Relaxed crystal structures

Cs2HgS2 (I4/mmm), relaxed in PBE:
{"group": "I4/mmm", "cell": {"a": 5.126, "c": 17.006}, "sites": [["Cs", "4e", 0, 0, 0.3425], ["Hg", "2a", 0, 0, 0], ["S", "4e", 0, 0, 0.1367]]}

Cs2CdO2 (I4/mmm), relaxed in r2SCAN:
{"group": "I4/mmm", "cell": {"a": 4.382, "c": 14.752}, "sites": [["Cs", "4e", 0, 0, 0.3326], ["Cd", "2a", 0, 0, 0], ["O", "4e", 0, 0, 0.1324]]}
